Relaxed structures: R-3m SnSb2Te4(0001) on I-42d CuGaS2(110)

7 cells of SnSb2Te4(0001) on 3 of CuGaS2(110), with [10-10] along [1-10]; the film is strained by +3.5% and +0.0% in the plane and −2.1% along its normal. The learned potential PET-MAD placed the film on the substrate, for up to three pairs of terminations. DFT then relaxed up to 6 Å on each side of the interface, with the rest of the substrate held and the rest of the film rigid, and the same atoms of each slab alone.

The interface (36 Cu, 36 Ga, 72 S, 28 Sb, 14 Sn and 56 Te atoms), relaxed in r2SCAN+rVV10:
242
Lattice="4.3727 6.0972 0 -14.9392 6.0972 0 0 0 61.44" pbc="T T F"
S -3.189 2.336 6.591
S -11.691 8.434 6.591
S -5.254 8.434 6.591
S -7.486 5.406 6.915
S -1.048 5.406 6.915
S -9.55 11.504 6.915
Cu -7.807 3.237 7.444
Cu -1.369 3.237 7.444
Ga -12.011 6.47 7.436
Ga -5.573 6.471 7.436
Ga 0.864 6.471 7.436
Cu -9.871 9.334 7.444
Cu -4.084 2.87 8.613
Cu -12.586 8.968 8.613
Cu -6.149 8.968 8.613
S 0.088 2.283 8.823
S -10.68 5.25 8.791
S -4.242 5.25 8.791
S 2.195 5.25 8.791
Ga -8.563 6.092 8.788
Ga -2.126 6.092 8.788
Ga 4.312 6.092 8.788
S -8.414 8.38 8.823
S -1.976 8.38 8.823
S -3.174 2.287 10.657
Ga -7.451 3.061 10.667
Ga -1.013 3.061 10.667
S -7.455 5.346 10.674
S -1.018 5.346 10.674
Cu -11.732 6.092 10.652
Cu -5.294 6.093 10.652
Cu 1.143 6.093 10.652
S -11.676 8.384 10.657
S -5.239 8.384 10.657
Ga -9.515 9.158 10.667
S -9.52 11.443 10.674
Cu 0 0 12.543
S 0.029 2.285 12.545
Ga -4.251 3.049 12.543
Ga 2.186 3.049 12.543
S -10.657 5.336 12.541
S -4.219 5.337 12.541
S 2.218 5.337 12.541
Cu -8.502 6.097 12.543
Cu -2.065 6.097 12.543
S -8.472 8.382 12.545
S -2.035 8.382 12.545
Ga -6.316 9.146 12.543
S -3.187 2.288 14.421
Cu -7.47 3.049 14.419
Cu -1.032 3.049 14.419
S -7.44 5.334 14.417
S -1.003 5.334 14.417
Ga -11.721 6.097 14.419
Ga -5.283 6.097 14.419
Ga 1.154 6.097 14.419
S -11.689 8.385 14.421
S -5.252 8.385 14.421
Cu -9.534 9.146 14.419
S -9.505 11.431 14.417
Ga 0 0 16.295
S 0.031 2.288 16.293
Cu -4.251 3.049 16.295
Cu 2.186 3.049 16.295
S -10.659 5.334 16.297
S -4.221 5.334 16.297
S 2.216 5.334 16.297
Ga -8.502 6.097 16.295
Ga -2.065 6.097 16.295
S -8.47 8.385 16.293
S -2.033 8.385 16.293
Cu -6.316 9.146 16.295
S -3.189 2.285 18.169
Ga -7.47 3.049 18.171
Ga -1.032 3.049 18.171
S -7.438 5.337 18.172
S -1.001 5.337 18.172
Cu -11.721 6.097 18.171
Cu -5.283 6.097 18.171
Cu 1.154 6.097 18.171
S -11.691 8.382 18.169
S -5.254 8.382 18.169
Ga -9.534 9.146 18.171
S -9.503 11.434 18.172
Cu 0 0 20.046
S 0.029 2.285 20.048
Ga -4.251 3.049 20.046
Ga 2.186 3.049 20.046
S -10.657 5.336 20.045
S -4.219 5.337 20.045
S 2.218 5.337 20.045
Cu -8.502 6.097 20.046
Cu -2.065 6.097 20.046
S -8.472 8.382 20.048
S -2.035 8.382 20.048
Ga -6.316 9.146 20.046
S -3.187 2.288 21.924
Cu -7.47 3.049 21.922
Cu -1.032 3.049 21.922
S -7.44 5.334 21.92
S -1.003 5.334 21.92
Ga -11.721 6.097 21.922
Ga -5.283 6.097 21.922
Ga 1.154 6.097 21.922
S -11.689 8.385 21.924
S -5.252 8.385 21.924
Cu -9.534 9.146 21.922
S -9.505 11.431 21.92
Ga 0.001 0.011 23.78
S 0.017 2.293 23.781
Cu -4.269 3.043 23.802
Cu 2.171 3.043 23.802
S -10.632 5.318 23.785
S -4.213 5.327 23.803
S 2.222 5.332 23.8
Ga -8.48 6.097 23.801
Ga -2.059 6.102 23.801
S -8.451 8.387 23.777
S -2.048 8.385 23.79
Cu -6.285 9.121 23.843
Ga -1.119 3.022 25.645
S -11.656 8.346 25.638
S -9.439 11.449 25.624
S -3.239 2.223 25.669
S -7.384 5.327 25.659
S -0.977 5.312 25.667
Cu -11.623 6.047 25.706
S -5.236 8.334 25.723
Ga -3.079 9.131 25.705
Ga -9.508 9.165 25.656
Cu -5.187 6.034 25.763
Cu 1.23 6.014 25.775
Ga 1.938 3.405 27.015
Cu -8.871 6.216 27.05
Cu -0.235 0.177 27.112
Cu -2.366 6.148 27.236
Ga -6.423 9.282 27.433
S 0.004 2.363 27.514
S -8.524 8.393 27.54
Ga -4.263 3.055 27.564
S -2.054 8.351 27.562
S -4.33 5.283 27.702
S -10.791 5.372 27.678
S 2.217 5.441 27.741
Te -2.981 1.926 29.793
Te -5.679 8.557 30.133
Te -2.001 5.959 30.201
Te -9.284 11.192 30.178
Te -6.244 4.366 30.317
Te 1.731 3.29 30.398
Te -9.685 6.888 30.404
Sb -3.628 3.978 31.663
Sb -11.124 4.742 31.75
Sb 0.366 1.239 31.907
Sb 0.362 5.669 31.906
Sb -3.073 8.285 31.909
Sb -7.209 6.537 32.037
Sb -10.721 9.222 31.98
Te -0.985 3.649 33.747
Te -8.648 4.48 33.823
Te -12.338 7.083 33.778
Te -0.671 7.956 33.791
Te 3.01 5.36 33.933
Te -4.678 6.249 33.942
Te -8.288 8.86 33.958
Sn -2.496 1.549 35.713
Sn 1.512 3.291 35.713
Sn -6.139 4.162 35.713
Sn -2.131 5.904 35.713
Sn -9.783 6.775 35.713
Sn -5.775 8.517 35.713
Sn -9.419 11.13 35.713
Te 0.052 1.251 37.553
Te -3.591 3.864 37.553
Te -11.243 4.735 37.553
Te 0.417 5.606 37.553
Te -7.235 6.477 37.553
Te -3.227 8.22 37.553
Te -10.879 9.091 37.553
Sb -1.048 3.564 39.495
Sb -8.7 4.435 39.495
Sb 2.96 5.306 39.495
Sb -4.692 6.177 39.495
Sb -12.344 7.048 39.495
Sb -0.684 7.919 39.495
Sb -8.335 8.79 39.495
Te -2.513 1.518 41.113
Te 1.495 3.26 41.113
Te -6.156 4.131 41.113
Te -2.148 5.873 41.113
Te -9.8 6.744 41.113
Te -5.792 8.486 41.113
Te -9.436 11.099 41.113
Te 0.08 1.284 44.111
Te -3.564 3.897 44.111
Te -11.215 4.768 44.111
Te 0.445 5.64 44.111
Te -7.207 6.511 44.111
Te -3.199 8.253 44.111
Te -10.851 9.124 44.111
Sb -1.025 3.599 45.729
Sb -8.677 4.47 45.729
Sb 2.983 5.341 45.729
Sb -4.668 6.212 45.729
Sb -12.32 7.083 45.729
Sb -0.66 7.954 45.729
Sb -8.312 8.825 45.729
Te -2.49 1.553 47.67
Te 1.518 3.295 47.67
Te -6.133 4.166 47.67
Te -2.125 5.908 47.67
Te -9.777 6.779 47.67
Te -5.769 8.521 47.67
Te -9.413 11.134 47.67
Sn 0.055 1.259 49.513
Sn -3.589 3.872 49.513
Sn -11.241 4.743 49.513
Sn 0.419 5.614 49.513
Sn -7.232 6.485 49.513
Sn -3.224 8.227 49.513
Sn -10.876 9.098 49.513
Te -1.064 3.546 51.346
Te -8.716 4.417 51.346
Te 2.945 5.288 51.346
Te -4.707 6.159 51.346
Te -12.359 7.03 51.346
Te -0.699 7.902 51.346
Te -8.351 8.773 51.346
Sb -2.538 1.486 53.307
Sb 1.47 3.228 53.307
Sb -6.182 4.099 53.307
Sb -2.173 5.841 53.307
Sb -9.825 6.712 53.307
Sb -5.817 8.454 53.307
Sb -9.461 11.067 53.307
Te -0.003 1.169 54.933
Te -3.646 3.782 54.933
Te -11.298 4.653 54.933
Te 0.362 5.524 54.933
Te -7.29 6.395 54.933
Te -3.282 8.137 54.933
Te -10.934 9.008 54.933

The strained slab of R-3m SnSb2Te4(0001) alone (28 Sb, 14 Sn and 56 Te atoms), relaxed in r2SCAN+rVV10:
98
Lattice="4.3727 6.0972 0 -14.9392 6.0972 0 0 0 38.4" pbc="T T F"
Te -2.374 1.612 6.876
Te 1.633 3.355 6.876
Te -6.018 4.226 6.876
Te -2.01 5.968 6.877
Te -9.662 6.839 6.877
Te -5.653 8.581 6.877
Te -9.298 11.195 6.876
Sb 0.157 1.303 8.494
Sb -3.486 3.915 8.494
Sb -11.138 4.787 8.494
Sb 0.522 5.658 8.495
Sb -7.13 6.529 8.494
Sb -3.121 8.271 8.495
Sb -10.774 9.142 8.494
Te -0.959 3.588 10.439
Te -8.61 4.459 10.439
Te 3.05 5.33 10.439
Te -4.602 6.201 10.439
Te -12.254 7.072 10.439
Te -0.594 7.943 10.439
Te -8.246 8.814 10.439
Sn -2.444 1.518 12.297
Sn 1.564 3.26 12.297
Sn -6.088 4.131 12.297
Sn -2.08 5.874 12.297
Sn -9.732 6.745 12.297
Sn -5.723 8.487 12.297
Sn -9.367 11.1 12.297
Te 0.104 1.221 14.138
Te -3.54 3.834 14.138
Te -11.192 4.705 14.138
Te 0.468 5.576 14.138
Te -7.184 6.447 14.138
Te -3.175 8.189 14.138
Te -10.827 9.06 14.138
Sb -0.997 3.533 16.08
Sb -8.649 4.404 16.08
Sb 3.011 5.275 16.08
Sb -4.64 6.146 16.08
Sb -12.292 7.017 16.08
Sb -0.632 7.888 16.08
Sb -8.284 8.759 16.08
Te -2.461 1.487 17.698
Te 1.547 3.229 17.698
Te -6.105 4.1 17.698
Te -2.097 5.842 17.698
Te -9.749 6.713 17.698
Te -5.74 8.455 17.698
Te -9.384 11.068 17.698
Te 0.132 1.254 20.695
Te -3.512 3.867 20.695
Te -11.164 4.738 20.695
Te 0.496 5.609 20.695
Te -7.156 6.48 20.695
Te -3.148 8.222 20.695
Te -10.799 9.093 20.695
Sb -0.973 3.568 22.314
Sb -8.625 4.439 22.314
Sb 3.035 5.31 22.314
Sb -4.617 6.181 22.314
Sb -12.269 7.052 22.314
Sb -0.609 7.923 22.314
Sb -8.261 8.794 22.314
Te -2.438 1.522 24.255
Te 1.57 3.264 24.255
Te -6.082 4.135 24.255
Te -2.074 5.877 24.255
Te -9.726 6.748 24.255
Te -5.717 8.49 24.255
Te -9.361 11.103 24.255
Sn 0.106 1.228 26.098
Sn -3.537 3.841 26.098
Sn -11.189 4.712 26.098
Sn 0.471 5.583 26.098
Sn -7.181 6.454 26.098
Sn -3.173 8.196 26.098
Sn -10.825 9.067 26.098
Te -1.012 3.516 27.93
Te -8.664 4.387 27.93
Te 2.996 5.258 27.93
Te -4.656 6.129 27.93
Te -12.308 7 27.93
Te -0.648 7.871 27.93
Te -8.3 8.742 27.93
Sb -2.486 1.455 29.892
Sb 1.522 3.197 29.892
Sb -6.13 4.068 29.892
Sb -2.122 5.81 29.892
Sb -9.774 6.681 29.892
Sb -5.766 8.423 29.892
Sb -9.409 11.036 29.892
Te 0.049 1.138 31.517
Te -3.595 3.751 31.517
Te -11.247 4.622 31.517
Te 0.413 5.494 31.517
Te -7.238 6.364 31.517
Te -3.23 8.107 31.517
Te -10.882 8.978 31.517
